Relaxed structures: amorphous Hf76Nb24 oxide

A learned potential made each cell by melting and quenching, and DFT then relaxed it at 0 K.

A cell of the glass, with its volume free (Hf24Nb8O68), relaxed in r2SCAN+rVV10:
100
Lattice="10.7969 0 0 0 10.7969 0 0 0 10.7969" pbc="T T T"
O 6.085 1.695 0.018
O 5.744 5.528 0.074
O 3.541 3.161 0.217
Hf 2.025 9.51 0.284
Hf 10.724 2.85 0.359
O 9.815 4.693 0.401
O 9.428 7.222 0.404
Nb 5.447 3.646 0.47
O 8.966 10.435 0.584
Hf 7.931 5.51 0.703
Nb 8.091 8.715 0.719
O 3.594 10.693 0.708
O 7.346 3.571 0.916
Hf 0.594 6.062 0.93
O 4.312 8.114 1.19
Hf 7.864 1.315 1.309
O 1.409 7.98 1.479
O 6.714 10.197 1.506
O 1.544 2.121 1.6
O 2.581 5.768 1.717
O 9.824 1.773 1.815
O 7.233 7.191 1.761
Nb 4.848 10.156 1.939
Hf 2.676 3.765 2.006
O 0.86 10.333 1.977
O 4.817 3.779 2.179
O 0.576 4.273 2.299
O 8.832 8.82 2.619
O 4.895 0.962 2.829
O 8.328 5.181 2.802
O 10.483 6.647 2.785
Hf 3.187 7.398 2.798
O 7.446 1.868 3.115
Hf 0.05 8.743 3.063
Hf 0.622 1.151 3.152
O 4.101 9.215 3.464
Nb 10.037 4.694 3.59
Hf 8.09 7.141 3.731
O 2.85 3.373 4.017
O 2.395 0.655 4.123
O 9.756 2.906 4.1
O 1.755 8.279 4.144
O 3.97 6.407 4.238
O 10.541 10.498 4.287
Hf 4.158 1.827 4.495
O 6.477 7.389 4.746
O 0.701 5.107 4.839
Nb 7.917 2.411 4.866
O 9.802 8.159 4.931
O 5.947 2.791 5.132
O 9.039 5.754 5.063
Hf 2.898 9.694 5.154
O 4.542 0.075 5.59
O 8.393 0.853 5.561
Hf 2.153 4.086 5.939
Hf 4.957 6.766 5.947
O 0.961 2.442 5.99
Hf 9.472 9.992 5.973
Hf 10.661 6.571 6.053
O 8.335 3.566 6.327
O 3.659 2.451 6.416
O 7.687 9.391 6.412
O 3.997 4.977 6.502
O 6.439 5.37 6.516
O 3.422 8.139 6.511
O 1.698 6.004 6.881
O 2.29 10.585 6.869
Hf 5.399 3.619 6.998
O 10.387 0.181 7.484
Nb 8.078 5.161 7.5
O 8.285 7.165 7.472
O 0.202 8.064 7.481
Nb 4.243 0.446 7.568
O 5.779 1.637 7.584
O 10.027 5.424 7.621
Hf 1.288 1.432 7.651
O 1.872 3.546 8.023
O 5.534 7.398 8.115
Hf 2.096 7.521 8.122
Hf 7.065 8.866 8.175
O 7.109 3.734 8.447
O 5.254 9.974 8.373
O 7.827 0.1 8.657
O 3.072 1.205 8.78
O 4.716 3.675 9.038
Hf 7.077 1.847 9.104
Hf 9.747 7.079 9.068
O 3.323 6.008 9.241
Nb 2.907 4.176 9.397
O 8.868 8.866 9.402
Hf 9.759 0.106 9.474
O 0.372 1.732 9.513
O 8.173 5.754 9.457
O 3.139 8.498 9.628
O 0.837 6.795 9.761
O 0.633 9.836 9.829
Hf 4.826 7.327 10.054
O 8.825 1.95 10.231
O 6.581 8.381 10.322
O 1.457 4.29 10.732

A cell of the glass, with its volume free (Hf25Nb8O70), relaxed in r2SCAN+rVV10:
103
Lattice="11.032 0 0 0 11.032 0 0 0 11.032" pbc="T T T"
O 7.694 7.494 0.079
O 5.607 5.314 0.172
O 4.396 2.967 0.311
Hf 4.423 9.815 0.426
Hf 6.457 2.331 0.473
O 4.615 7.894 0.631
O 2.009 2.177 0.694
O 10.727 3.385 0.725
Hf 1.075 9.588 0.723
O 5.779 0.357 0.79
Hf 7.56 5.494 0.828
O 10.463 8.369 1.043
O 8.087 1.092 1.052
O 10.884 0.211 1.193
Hf 3.905 6.152 1.218
O 1.996 7.532 1.349
O 2.273 4.772 1.42
O 9.465 5.934 1.458
O 2.802 10.464 1.63
O 8.475 9.613 1.714
Hf 0.29 5.181 1.82
Hf 0.334 1.981 2.029
Nb 3.427 3.023 2.016
O 6.835 3.763 2.062
Nb 7.067 10.751 2.149
O 5.563 9.535 2.359
O 6.602 6.324 2.514
O 4.512 1.682 2.647
O 4.445 4.506 2.69
O 0.707 9.201 2.904
Nb 9.763 8.777 2.981
O 10.753 3.756 3.109
O 3.892 7.004 3.109
O 2.046 2.026 3.175
Nb 2.132 7.811 3.274
Hf 3.214 0.28 3.589
O 1.04 6.181 3.558
Hf 5.822 7.901 3.627
O 7.245 0.63 3.688
Nb 6.408 4.624 3.734
O 10.335 1.448 3.804
O 9.826 7.243 3.922
O 3.243 9.276 3.933
O 8.195 4.407 4.221
O 7.633 8.755 4.155
O 9.807 9.995 4.449
Nb 9.652 3.146 4.734
O 4.659 0.343 4.895
O 5.975 6.172 4.916
O 5.667 3.264 4.965
O 1.863 10.999 5.175
O 1.677 7.883 5.279
Hf 10.999 0.352 5.421
Hf 6.388 1.234 5.427
O 5.169 8.581 5.408
O 8.285 2.208 5.528
Hf 0.109 6.619 5.502
O 10.558 4.643 5.641
Hf 3.242 9.145 6.032
Hf 8.362 9.335 6.008
O 10.9 2.208 6.158
O 2.563 3.444 6.281
O 10.021 7.944 6.537
Hf 4.45 3.406 6.7
O 7.106 10.833 6.684
Hf 5.558 7.084 6.779
O 9.94 10.505 6.949
Hf 0.769 3.738 7.133
O 5.426 1.74 7.167
O 5.331 5.094 7.248
O 3.681 7.552 7.184
O 7.247 8.211 7.242
O 1.074 5.843 7.251
O 1.632 9.535 7.516
O 4.08 10.425 7.49
Hf 10.767 9.069 8.183
O 10.116 4.025 8.318
Hf 6.015 0.339 8.615
O 1.778 1.231 8.626
O 4.147 3.488 8.742
Nb 2.686 10.643 8.727
O 5.867 6.939 8.871
O 1.585 3.879 9.069
O 9.148 8.309 9.12
Hf 1.535 5.943 9.218
Hf 4.996 5.232 9.338
Hf 7.136 8.413 9.423
O 0.543 7.658 9.464
O 7.823 10.505 9.491
O 6.513 1.934 9.606
O 4.033 0.708 9.743
O 5.499 9.624 9.678
O 9.677 1.894 9.809
Hf 2.853 2.447 9.919
O 11.003 10.21 9.92
O 8.675 5.546 9.955
Nb 9.728 3.816 10.091
O 3.319 5.969 10.083
O 2.608 9.542 10.308
Hf 9.329 0.226 10.633
O 0.149 5.505 10.645
Hf 9.806 7.114 10.617
O 7.976 3.597 10.973
